Relaxed point defects in Ag20Ge10S20O (P-1)

Each is one defect in a periodic cell, named by the atoms that it adds and removes. Nearby atoms may have rearranged, and its site needn't be the most stable one. Unless it was free, the lattice is the bulk crystal's, which may come from another functional.

One interstitial H atom (Ag40Ge20HO2S40, charge +1), loosely relaxed in r2SCAN:
103
Lattice="6.2302 -0.8813 7.3571 7.896 0.8395 -7.3723 -2.21 21.2815 0.0953" pbc="T T T"
Ge 7.944 1.902 -6.738
Ag 5.885 8.828 -6.181
S 6.772 6.455 -5.926
S 7.617 10.706 -5.791
Ag 7.157 13.118 -5.738
S 9.296 1.609 -4.971
S 5.181 14.487 -4.986
S 6.206 18.671 -4.98
Ag 4.681 12.249 -4.149
Ag 9.298 14.092 -3.876
Ag 6.17 1.249 -3.681
Ag 9.71 3.791 -3.635
Ag 7.116 5.415 -3.646
Ag 5.616 16.715 -3.649
Ag 3.01 18.308 -3.649
Ag 6.567 20.875 -3.596
Ag 3.42 8.014 -3.385
Ag 8.052 9.849 -3.304
S 1.566 12.168 -2.485
S 8.664 12.165 -2.534
S 2.522 16.254 -2.432
S 9.594 16.256 -2.449
S 6.526 3.462 -2.31
S 7.517 7.668 -2.327
S 3.434 20.506 -2.321
S 5.17 11.529 -1.65
Ag 5.557 9.086 -1.573
Ag 0.61 17.639 -1.617
Ag 7.677 17.621 -1.624
Ag 10.85 0.541 -1.433
Ag 3.789 0.554 -1.398
S 10.019 2.848 -1.35
S 2.952 2.868 -1.362
S 5.957 15.665 -1.382
S -0.187 19.93 -1.294
S 6.882 19.912 -1.297
S 10.924 7.046 -1.132
S 3.868 7.076 -1.109
Ag 4.738 4.677 -0.977
Ag 11.801 4.668 -1
Ge 3.149 12.122 -0.959
Ag 6.896 13.299 -1.044
Ge 10.144 12.008 -0.873
Ge 3.888 16.104 -0.654
Ge 0.861 3.08 -0.6
Ge 7.931 3.104 -0.593
Ge 10.937 16.073 -0.65
Ge 4.787 20.226 -0.553
Ge 1.702 7.191 -0.485
Ge 8.774 7.28 -0.493
H 3.622 10.034 -0.047
O 2.735 10.457 -0.033
O 9.463 10.801 0.237
Ge 10.174 14.024 0.532
Ge 7.116 1.065 0.626
Ge 3.132 14.061 0.582
Ge 0.947 5.154 0.729
Ge 8.015 5.209 0.706
Ge 3.977 18.191 0.666
Ge 11.034 18.158 0.66
Ge 8.815 9.297 0.93
Ge 1.709 9.15 1.011
Ag 5.067 7.971 1.134
Ag 0.098 16.589 1.107
Ag 7.166 16.569 1.102
S 0.978 14.217 1.212
S 8.027 14.198 1.217
S 12.083 1.34 1.376
S 5.018 1.357 1.374
S 5.932 5.588 1.442
S 1.884 18.422 1.417
S 8.948 18.401 1.429
Ag 1.05 20.73 1.491
Ag 8.117 20.715 1.457
Ag 6.395 12.186 1.635
Ag 4.208 3.633 1.737
Ag 11.259 3.619 1.714
S 6.756 9.761 1.678
S 8.462 0.737 2.392
S 4.395 13.581 2.37
S 5.364 17.796 2.388
S 2.291 5.006 2.524
S 9.347 4.998 2.511
S 10.29 9.014 2.59
S 3.226 9.064 2.618
Ag 3.826 11.435 3.393
Ag 8.509 13.193 3.487
Ag 5.323 0.387 3.676
Ag 8.879 2.926 3.702
Ag 6.317 4.547 3.714
Ag 4.765 15.831 3.71
Ag 2.179 17.455 3.691
Ag 5.712 20.003 3.761
Ag 2.56 7.157 3.969
Ag 7.216 8.933 4.084
S 2.6 19.644 5.04
S 5.69 2.6 5.051
S 6.667 6.778 5.083
Ag 4.687 8.189 5.839
S 4.286 10.606 5.794
S 5.119 14.809 5.994
Ag 5.986 12.433 6.294
Ge 3.947 19.348 6.812

One interstitial H atom (Ag40Ge20HO2S40, charge -1), loosely relaxed in r2SCAN:
103
Lattice="6.2302 -0.8813 7.3571 7.896 0.8395 -7.3723 -2.21 21.2815 0.0953" pbc="T T T"
Ge 7.976 1.914 -6.709
Ag 5.895 8.822 -6.244
S 6.776 6.43 -5.907
Ag 7.261 13.042 -5.774
S 7.613 10.613 -5.701
S 5.238 14.386 -4.997
S 6.163 18.485 -4.927
S 9.205 1.776 -4.788
Ag 4.684 12.225 -4.02
Ag 9.345 14.081 -3.891
Ag 6.547 1.252 -3.683
Ag 6.63 20.76 -3.672
Ag 7.102 5.404 -3.637
Ag 5.522 16.585 -3.571
Ag 3.062 18.391 -3.593
Ag 9.771 3.954 -3.489
Ag 3.397 7.996 -3.396
Ag 8.049 9.832 -3.238
S 1.615 12.21 -2.52
S 8.686 12.182 -2.533
S 2.585 16.243 -2.478
S 9.653 16.232 -2.46
S 6.51 3.46 -2.289
S 7.527 7.63 -2.291
S 3.464 20.612 -2.331
Ag 10.929 0.555 -1.769
Ag 7.717 17.579 -1.67
Ag 0.735 17.715 -1.711
Ag 5.551 9.047 -1.55
S 5.136 11.469 -1.577
S -0.065 19.991 -1.614
S 2.909 2.729 -1.402
S 9.989 2.785 -1.296
S 5.963 15.627 -1.295
S 6.91 19.873 -1.287
Ag 4.564 4.626 -1.133
Ag 11.725 4.699 -1.138
S 3.864 7.034 -1.115
S 10.925 7.059 -1.124
Ag 6.879 13.257 -1.084
Ge 10.156 11.9 -0.878
Ge 3.082 11.954 -0.863
Ag 3.832 0.329 -0.843
Ge 7.884 3.042 -0.569
Ge 0.875 3.085 -0.584
Ge 3.858 16.029 -0.632
Ge 10.951 15.996 -0.633
Ge 4.771 20.166 -0.595
Ge 1.713 7.23 -0.453
Ge 8.766 7.193 -0.464
O 9.545 10.382 -0.182
O 2.422 10.491 -0.106
Ge -1.739 20.087 -0.124
Ge 10.211 13.911 0.541
Ge 7.1 0.988 0.636
Ge 3.113 13.972 0.564
Ge 8.03 5.133 0.728
Ge 0.952 5.179 0.724
Ge 3.937 18.13 0.658
Ge 11.041 18.088 0.67
Ge 8.818 9.206 0.937
Ag 0.083 16.649 0.944
Ge 1.753 9.24 0.956
Ag 8.093 20.792 0.969
Ag 5.063 7.974 1.138
Ag 7.289 16.596 1.067
H -0.746 19.793 1.122
S 0.974 14.221 1.216
S 8.067 14.175 1.192
S 4.957 1.347 1.321
S 12.096 1.264 1.373
S 8.982 18.445 1.446
S 5.969 5.606 1.456
S 1.885 18.348 1.516
Ag 11.299 3.562 1.621
Ag 4.236 3.68 1.645
S 6.791 9.781 1.642
Ag 6.358 12.202 1.613
Ag 0.985 20.629 1.95
S 8.481 0.594 2.325
S 5.391 17.772 2.313
S 4.39 13.614 2.381
S 9.385 4.921 2.515
S 2.339 5.059 2.503
S 10.296 9.012 2.589
S 3.257 9.081 2.588
Ag 3.866 11.422 3.325
Ag 8.498 13.201 3.454
Ag 8.876 2.799 3.636
Ag 5.111 0.493 3.699
Ag 6.324 4.555 3.708
Ag 4.773 15.895 3.745
Ag 5.108 20.044 3.652
Ag 2.591 7.227 4.001
Ag 2.237 17.606 3.952
Ag 7.228 8.978 4.1
S 5.689 2.644 5.073
S 6.704 6.785 5.077
S 2.831 19.707 5.131
Ag 4.768 8.234 5.816
S 4.324 10.645 5.762
S 5.164 14.847 6.005
Ag 6.038 12.458 6.268
